Relaxed point defects in Zr3CrN6 (Cmc21)

Each is one defect in a periodic cell, named by the atoms that it adds and removes. Nearby atoms may have rearranged, and its site needn't be the most stable one. Unless it was free, the lattice is the bulk crystal's, which may come from another functional.

One N vacancy (Cr8N47Zr24, net moment 3 μB), relaxed in r2SCAN:
79
Lattice="-8.5108 0 5.2018 -17.0217 0 0 0 -10.78 0" pbc="T T T"
Zr -14.373 -1.286 0.132
Zr -5.886 -1.052 0.19
Zr -10.183 -6.47 0.253
Zr -15.368 -6.431 0.28
Zr -6.841 -6.448 0.254
Zr -1.666 -6.431 0.266
Zr -11.14 -1.054 0.289
Zr -2.563 -1.078 0.255
Cr -12.789 -8.657 0.415
Cr -4.248 -8.649 0.465
Cr -17.032 -3.187 0.466
Cr -8.506 -3.248 0.502
N -12.9 -10.328 1.107
N -4.195 -10.308 1.107
N -16.975 -4.867 1.138
N -8.5 -4.87 1.132
N -14.187 -7.981 1.307
N -11.456 -7.953 1.284
N -5.597 -7.951 1.318
N -2.886 -7.945 1.309
N -8.515 -7.65 1.34
N -18.4 -2.582 1.335
N -9.833 -2.52 1.324
N -7.16 -2.545 1.264
N -4.272 -2.256 1.319
N -18.204 -10.633 1.431
N -9.888 -10.602 1.413
N -7.136 -10.648 1.414
N -17.031 -7.688 1.351
N -14.111 -5.195 1.422
N -11.374 -5.215 1.429
N -5.627 -5.203 1.428
N -2.896 -5.211 1.426
N -15.73 -2.336 1.371
N -12.738 -2.307 1.354
Zr -4.264 -6.461 2.562
Zr -12.762 -6.442 2.565
Zr -8.539 -1.062 2.576
Zr -19.616 -9.686 2.79
Zr -11.11 -9.676 2.816
Zr -14.279 -9.564 2.848
Zr -18.646 -4.379 2.823
Zr -15.346 -4.313 2.826
Zr -17.18 -1.225 2.757
Zr -5.902 -9.696 2.858
Zr -10.159 -4.32 2.864
Zr -6.863 -4.344 2.865
Cr -21.244 -2.156 3.049
Cr -17.021 -7.532 3.089
Cr -8.517 -7.483 3.055
Cr -12.744 -2.141 3.091
N -17.027 -5.903 3.721
N -8.52 -5.86 3.707
N -21.269 -0.549 3.675
N -12.739 -0.519 3.718
N -7.197 -8.188 3.835
N -15.648 -0.141 3.799
N -21.272 -8.573 3.856
N -12.805 -8.544 3.866
N -18.342 -8.256 3.902
N -15.689 -8.222 3.909
N -9.866 -8.218 3.882
N -8.49 -3.076 3.904
N -22.597 -2.865 3.913
N -19.914 -2.849 3.856
N -14.091 -2.829 3.903
N -11.413 -2.841 3.918
N -22.652 -5.589 4.03
N -19.903 -5.597 4.021
N -14.146 -5.566 4.019
N -11.403 -5.574 4.027
N -17.043 -3.14 3.965
N -18.442 -0.17 4.047
N -9.905 -0.148 4.009
N -7.13 -0.054 4.261
Zr -17.021 -9.732 5.129
Zr -8.67 -9.611 5.092
Zr -21.245 -4.375 5.168
Zr -12.772 -4.343 5.177
